Relaxed structures from a DFT study of Fe on Zr's site in ZrO2 (P21/c)

They can include metastable forms, forms that only their symmetry keeps from distorting, and reference structures, such as a clean host or a free molecule. Many lattices were held, and may come from another functional. Learned potentials proposed many of the starting structures, and made any amorphous part.

A supercell with the defect (1 Fe, 96 O and 47 Zr atoms, charge +2, net moment 6 μB), relaxed in HSE06:
144
Lattice="-4.2917 -10.4497 -5.2508 4.2917 -10.4497 5.2508 -11.1685 5.2249 5.2802" pbc="T T T"
Zr -3.354 -10.207 -3.697
O -4.939 -9.092 -2.8
O -4.509 -11.811 -2.465
O -4.503 -6.543 -2.48
O -7.757 -9.551 -1.855
O -2.584 -4.233 -1.855
O -2.614 -14.787 -1.83
O -2.614 -9.534 -1.829
Zr -6.058 -10.667 -1.515
Zr -6.085 -5.46 -1.5
Zr -3.801 -13.294 -1.07
Zr -8.97 -8.068 -1.089
Zr -3.816 -8.045 -1.092
O -2.099 -17.417 -0.802
O -7.246 -12.155 -0.794
O -2.094 -12.169 -0.78
O -12.411 -6.938 -0.768
O -7.267 -6.946 -0.774
O -2.123 -6.897 -0.772
O -5.372 -14.422 -0.101
O -0.206 -14.433 -0.117
O -10.542 -9.176 -0.103
O -5.369 -9.184 -0.135
O -0.237 -9.171 -0.121
O -10.547 -3.953 -0.102
O -5.386 -3.964 -0.127
O -0.256 -3.938 -0.129
O -4.922 -11.723 0.148
O -10.08 -6.497 0.144
O -4.942 -6.501 0.151
O -3.039 -13.968 0.809
O -8.197 -8.753 0.79
O -3.038 -8.731 0.793
O -13.422 -3.483 0.803
O -8.202 -3.517 0.799
O -3.053 -3.512 0.761
Zr -1.39 -18.039 1.124
Zr -6.488 -12.831 1.114
Zr -1.341 -12.839 1.106
Zr -11.634 -7.613 1.126
Zr -6.506 -7.62 1.127
Zr -1.343 -7.602 1.105
Zr -11.662 -2.385 1.114
Zr -6.502 -2.393 1.115
Zr -1.363 -2.469 1.203
Zr 0.902 -15.462 1.523
Zr -4.266 -15.448 1.54
Zr -9.401 -10.229 1.543
Zr -4.24 -10.224 1.532
Zr 0.873 -10.21 1.491
Zr -9.404 -5 1.544
Zr -4.254 -5.017 1.545
Zr 0.913 -5.014 1.529
Zr -4.252 0.214 1.525
O -2.549 -16.589 1.848
O -2.515 -11.337 1.841
O -7.687 -0.902 1.844
O -2.529 -0.92 1.782
O -7.695 -11.356 1.854
O -12.837 -6.116 1.878
O -7.7 -6.136 1.867
O -2.543 -6.128 1.856
O -5.815 -14.33 2.515
O -0.666 -14.334 2.516
O -10.969 -9.106 2.526
O -5.803 -9.108 2.513
O -0.586 -9.106 2.528
O -10.978 -3.873 2.522
O -5.807 -3.883 2.501
O -0.659 -3.905 2.53
O -5.809 1.338 2.516
O -5.351 -1.341 2.744
O -5.364 -17.017 2.756
O -10.512 -11.784 2.767
O -5.356 -11.79 2.768
O -0.181 -11.795 2.754
O -10.512 -6.566 2.778
O -5.365 -6.56 2.792
O -0.208 -6.568 2.757
O -10.529 -1.329 2.769
O -8.607 -14.751 3.402
O -3.488 -14.781 3.422
O 1.791 -9.59 3.409
O -8.625 -9.534 3.431
O -3.465 -9.539 3.422
O -8.64 -4.319 3.43
O -3.46 -4.306 3.402
O -8.626 0.89 3.434
Zr -6.92 -15.901 3.745
Zr -12.067 -10.676 3.747
Zr -6.932 -10.679 3.74
Zr -1.776 -10.676 3.739
Zr -1.778 -5.459 3.746
Zr -6.913 -0.219 3.734
Zr -12.071 -5.447 3.757
Zr -6.937 -5.44 3.754
Zr -12.079 -0.213 3.759
Zr -9.835 -13.321 4.138
Zr 0.397 -13.316 4.134
Zr -4.672 -2.831 4.144
Zr -4.684 -13.286 4.164
Zr -9.823 -8.06 4.175
Zr -4.678 -8.065 4.17
Zr 0.473 -8.038 4.178
Zr -9.835 -2.825 4.162
Zr -9.806 2.379 4.156
O -8.14 -12.171 4.476
O -2.959 -12.168 4.469
O 2.306 -12.084 4.46
O -8.137 -6.91 4.53
O -2.979 -6.929 4.493
O -8.126 -1.71 4.461
O -11.351 -14.781 4.95
O -1.086 -9.194 5.137
O -6.229 -3.953 5.115
O -6.254 -9.174 5.151
O -10.969 -11.79 5.409
O -5.805 -11.723 5.394
O -0.608 -11.739 5.365
O -10.934 -6.486 5.411
O -0.619 -6.524 5.376
O -10.947 -1.26 5.402
O -5.785 -1.263 5.374
O -5.797 -6.508 5.459
O -10.765 3.784 5.61
O 1.245 -8.747 6.023
O -3.895 -3.52 6.027
O -3.908 -8.753 6.052
O -9.064 -8.716 6.079
O -9.072 -3.509 6.062
O -9.096 1.741 6.066
Zr -7.356 -2.365 6.338
Zr -7.347 -7.637 6.386
Zr -2.211 -7.626 6.372
Zr -5.102 -10.24 6.788
Zr -5.084 -4.977 6.779
O -8.567 -11.338 7.12
O -3.426 -6.155 7.122
O -8.55 -0.884 7.098
O -8.514 -6.05 7.151
O -6.657 -3.832 7.699
O -6.64 -9.072 7.772
O -6.358 -6.457 8.186
Fe -7.808 -5.24 8.662

A supercell with the defect (1 Fe, 96 O and 47 Zr atoms, charge +2, net moment 4 μB), relaxed in HSE06:
144
Lattice="-4.2917 -10.4497 -5.2508 4.2917 -10.4497 5.2508 -11.1685 5.2249 5.2802" pbc="T T T"
Zr -3.353 -10.212 -3.675
O -4.936 -9.078 -2.78
O -4.5 -11.782 -2.465
O -4.501 -6.532 -2.475
O -2.581 -4.247 -1.867
O -2.62 -14.795 -1.828
O -7.754 -9.534 -1.843
O -2.608 -9.536 -1.815
Zr -6.069 -10.669 -1.499
Zr -6.072 -5.444 -1.495
Zr -3.806 -13.29 -1.08
Zr -8.966 -8.061 -1.084
Zr -3.815 -8.041 -1.086
O -2.104 -17.42 -0.795
O -2.093 -12.175 -0.785
O -7.267 -12.148 -0.761
O -12.395 -6.952 -0.772
O -7.262 -6.929 -0.765
O -2.118 -6.902 -0.775
O -5.374 -14.421 -0.109
O -0.207 -14.442 -0.121
O -10.532 -9.18 -0.103
O -5.366 -9.176 -0.122
O -0.242 -9.175 -0.122
O -10.546 -3.957 -0.105
O -0.226 -3.956 -0.14
O -5.337 -3.936 -0.139
O -10.075 -6.496 0.145
O -4.926 -11.725 0.15
O -4.936 -6.48 0.154
O -3.002 -3.446 0.708
O -3.04 -13.968 0.801
O -8.193 -8.755 0.797
O -3.038 -8.723 0.804
O -13.428 -3.488 0.815
O -8.186 -3.529 0.79
Zr -1.394 -18.04 1.137
Zr -6.498 -12.84 1.121
Zr -1.345 -12.841 1.102
Zr -11.628 -7.62 1.124
Zr -6.495 -7.614 1.129
Zr -1.341 -7.598 1.103
Zr -11.666 -2.39 1.112
Zr -6.49 -2.389 1.111
Zr -1.328 -2.391 1.155
Zr 0.903 -15.468 1.523
Zr -4.262 -15.446 1.539
Zr -9.396 -10.236 1.539
Zr -4.241 -10.224 1.537
Zr 0.87 -10.211 1.486
Zr -9.399 -5.001 1.543
Zr -4.232 -4.981 1.526
Zr 0.904 -5.005 1.523
Zr -4.243 0.213 1.536
O -2.505 -11.335 1.843
O -2.532 -6.096 1.834
O -2.534 -0.918 1.848
O -2.547 -16.585 1.856
O -7.698 -11.363 1.865
O -12.825 -6.115 1.88
O -7.702 -6.145 1.879
O -7.685 -0.915 1.85
O -5.815 -14.337 2.516
O -0.65 -14.313 2.517
O -10.968 -9.131 2.523
O -5.801 -9.105 2.519
O -0.57 -9.097 2.532
O -10.974 -3.882 2.52
O -5.802 -3.882 2.502
O -0.653 -3.861 2.505
O -5.806 1.338 2.517
O -5.369 -17.014 2.755
O -10.527 -11.855 2.763
O -5.357 -11.792 2.771
O -0.16 -11.776 2.756
O -10.507 -6.581 2.778
O -0.216 -6.555 2.757
O -5.353 -6.549 2.785
O -10.527 -1.335 2.766
O -5.348 -1.342 2.755
O -8.636 -14.762 3.405
O -3.476 -14.769 3.414
O 1.8 -9.596 3.398
O -8.631 -9.546 3.436
O -3.459 -9.537 3.421
O -8.634 -4.316 3.428
O -3.451 -4.28 3.381
O -8.617 0.881 3.428
Zr -6.925 -15.905 3.744
Zr -12.074 -10.689 3.741
Zr -6.939 -10.694 3.748
Zr -1.771 -10.672 3.745
Zr -1.779 -5.445 3.736
Zr -6.909 -0.227 3.743
Zr -12.066 -5.452 3.757
Zr -6.934 -5.446 3.753
Zr -12.075 -0.214 3.756
Zr 0.456 -13.278 4.11
Zr -9.802 2.364 4.148
Zr -9.868 -13.354 4.164
Zr -4.681 -13.289 4.165
Zr -9.824 -8.07 4.175
Zr -4.676 -8.063 4.165
Zr 0.468 -8.03 4.186
Zr -9.838 -2.827 4.159
Zr -4.677 -2.832 4.166
O 2.521 -11.902 4.4
O -8.152 -12.187 4.478
O -2.96 -12.16 4.473
O -8.143 -6.905 4.542
O -2.973 -6.92 4.483
O -8.128 -1.716 4.477
O -11.367 -14.809 4.991
O -6.253 -9.18 5.149
O -1.088 -9.185 5.137
O -6.242 -3.961 5.148
O -10.975 -11.803 5.412
O -5.807 -11.73 5.394
O -0.603 -11.726 5.367
O -10.934 -6.492 5.41
O -0.613 -6.523 5.376
O -10.944 -1.27 5.403
O -5.795 -1.273 5.386
O -5.796 -6.52 5.451
O -10.687 3.763 5.622
O -3.903 -8.756 6.045
O 1.246 -8.75 6.025
O -3.91 -3.537 6.043
O -9.064 -8.72 6.078
O -9.083 -3.517 6.054
O -9.079 1.733 6.066
Zr -7.342 -7.653 6.386
Zr -2.209 -7.627 6.37
Zr -7.381 -2.393 6.353
Zr -5.094 -10.248 6.783
Zr -5.116 -5.01 6.803
O -8.564 -11.342 7.114
O -3.439 -6.162 7.122
O -8.558 -0.894 7.101
O -8.515 -6.06 7.157
O -6.632 -9.088 7.764
O -6.791 -3.951 7.774
O -6.344 -6.477 8.167
Fe -7.877 -5.353 8.749
